Relaxed structures from a DFT study of Co on Ga's site in InGaZnO4 (P2/m); Ga and Zn ordered in rows

They can include metastable forms, forms that only their symmetry keeps from distorting, and reference structures, such as a clean host or a free molecule. Many lattices were held, and may come from another functional. Learned potentials proposed many of the starting structures, and made any amorphous part.

A supercell with the defect (1 Co, 23 Ga, 24 In, 96 O and 24 Zn atoms, charge +1, net moment 5 μB), relaxed in HSE06:
168
Lattice="-6.6269 -7.6318 8.5523 -6.6422 7.5823 -8.6074 -3.3892 -9.5682 -8.6349" pbc="T T T"
O -9.949 -1.877 -14.879
O -13.33 -5.796 -12.85
O -6.712 -5.776 -12.804
O -8.366 -2.918 -12.793
O -10.035 -0.086 -12.75
O -10.003 -5.782 -12.681
O -11.642 -2.921 -12.685
O -8.313 2.809 -12.656
In -11.679 -4.848 -11.688
In -8.357 -4.836 -11.677
In -6.689 -1.963 -11.656
In -10.013 -1.996 -11.626
In -8.326 0.901 -11.635
O -11.723 -6.772 -10.694
O -6.711 -3.886 -10.669
O -8.365 -1.024 -10.665
O -8.35 -6.74 -10.556
O -10.011 -3.898 -10.553
Zn -11.684 -6.742 -8.711
Zn -5.02 -6.731 -8.741
Zn -6.683 -3.874 -8.681
Zn -8.333 -1.015 -8.671
Ga -13.375 -9.602 -8.643
Ga -6.708 -9.582 -8.623
Ga -8.362 -6.736 -8.616
Ga -10.018 -3.89 -8.606
Ga -5.031 -1.009 -8.592
Ga -6.673 1.853 -8.588
Ga -8.314 4.718 -8.591
O -13.45 -7.701 -8.386
O -6.73 -7.694 -8.39
O -8.402 -4.856 -8.409
O -10.054 -2.006 -8.432
O -6.71 3.737 -8.394
O -9.969 -7.65 -8.318
O -11.622 -4.81 -8.319
O -4.98 -4.82 -8.26
O -6.626 -1.94 -8.296
O -8.273 0.927 -8.3
O -13.369 -9.624 -6.483
O -6.737 -9.6 -6.456
O -8.384 -6.75 -6.456
O -10.04 -3.894 -6.461
O -11.686 -1.051 -6.476
O -9.953 -9.55 -6.375
O -11.606 -6.7 -6.363
O -13.256 -3.854 -6.366
O -3.398 -3.863 -6.433
O -5.051 -1.016 -6.438
O -6.696 1.843 -6.438
O -8.333 4.706 -6.439
O -15.107 -6.818 -6.271
O -4.9 -6.698 -6.276
O -6.608 -3.822 -6.329
O -8.261 -0.969 -6.348
O -9.902 1.892 -6.345
O -4.927 4.775 -6.303
Ga -14.955 -10.552 -6.175
Ga -8.341 -10.52 -6.174
Ga -9.987 -7.669 -6.159
Ga -11.638 -4.816 -6.156
Zn -11.66 -10.544 -6.092
Zn -5.047 -10.52 -6.058
Zn -13.294 -7.706 -6.086
Zn -6.691 -7.676 -6.062
Zn -8.332 -4.809 -6.067
Ga -4.995 -4.773 -6.122
Zn -9.976 -1.957 -6.065
Ga -6.649 -1.937 -6.129
Ga -8.291 0.914 -6.144
Co -3.353 -7.645 -6.037
Zn -3.347 -1.921 -6.04
Zn -4.994 0.922 -6.042
Zn -6.638 3.774 -6.033
O -8.351 -10.514 -4.228
O -10 -7.676 -4.22
O -11.647 -4.816 -4.217
O -5.009 -4.809 -4.19
O -13.295 -1.97 -4.228
O -6.66 -1.939 -4.189
O -8.296 0.903 -4.2
O -10.002 -13.37 -4.148
O -11.639 -10.524 -4.106
O -13.298 -7.671 -4.107
O -6.647 -7.641 -4.083
O -8.306 -4.791 -4.083
O -9.947 -1.934 -4.081
O -3.322 -1.919 -4.055
O -11.593 0.903 -4.122
O -4.969 0.935 -4.055
In -8.351 -12.421 -3.166
In -11.668 -12.446 -3.131
In -10.001 -9.581 -3.088
In -6.684 -9.568 -3.084
In -11.645 -6.723 -3.098
In -8.337 -6.71 -3.092
In -13.292 -3.865 -3.094
In -9.98 -3.854 -3.081
In -6.666 -3.84 -3.077
In -3.344 -3.831 -3.05
In -11.626 -1.002 -3.106
In -8.311 -0.99 -3.059
In -4.993 -0.98 -3.056
In -1.677 -0.968 -3.062
In -9.945 1.855 -3.137
In -3.325 1.884 -3.062
In -5.035 -6.693 -3.023
In -6.638 1.872 -3.048
O -11.68 -14.374 -2.15
O -8.355 -14.339 -2.074
O -6.725 -11.498 -2.095
O -8.356 -8.629 -2.093
O -10.006 -5.773 -2.091
O -3.37 -5.752 -2.056
O -11.653 -2.905 -2.087
O -5.02 -2.901 -2.064
O -6.666 -0.044 -2.056
O -9.991 -11.511 -1.976
O -11.652 -8.631 -1.984
O -13.293 -5.77 -1.981
O -8.314 -2.892 -1.953
O -5.028 -8.612 -1.944
O -6.677 -5.742 -1.948
O -1.675 -2.86 -1.925
O -9.978 -0.018 -1.946
O -3.314 -0.012 -1.925
Ga -8.378 -14.352 -0.208
Zn -6.687 -11.486 -0.109
Zn -8.334 -8.622 -0.107
Zn -9.984 -5.756 -0.107
Zn -3.338 -5.733 -0.067
Zn -11.631 -2.893 -0.102
Zn -4.989 -2.874 -0.081
Zn -6.64 -0.023 -0.071
Ga -10.011 -11.51 -0.037
Ga -5.03 -8.62 0.001
Ga -6.679 -5.751 -0.008
Ga -8.328 -2.89 -0.013
O -8.403 -12.527 0.216
O -10.049 -9.627 0.151
O -11.694 -6.758 0.158
O -5.063 -6.728 0.185
O -6.711 -3.864 0.196
O -8.372 -1.003 0.182
O -1.693 -0.971 0.239
O -9.93 -15.249 0.252
O -6.632 -9.55 0.284
O -8.277 -6.681 0.286
O -9.928 -3.816 0.284
O -3.276 -3.788 0.314
O -11.598 -0.945 0.323
O -4.921 -0.934 0.311
O -6.695 -5.768 2.14
O -8.348 -2.903 2.138
O -8.258 -8.577 2.234
O -9.91 -5.714 2.236
O -4.91 -2.831 2.268
Ga -6.647 -9.549 2.438
Ga -8.299 -6.693 2.419
Ga -9.941 -3.835 2.439
Zn -8.328 -12.388 2.524
Zn -4.982 -6.688 2.501
Zn -6.635 -3.822 2.499
Ga -3.294 -3.804 2.45
O -8.312 -6.703 4.363
In -6.642 -5.737 5.429
O -6.658 -7.631 6.483
Zn -6.63 -7.608 8.445
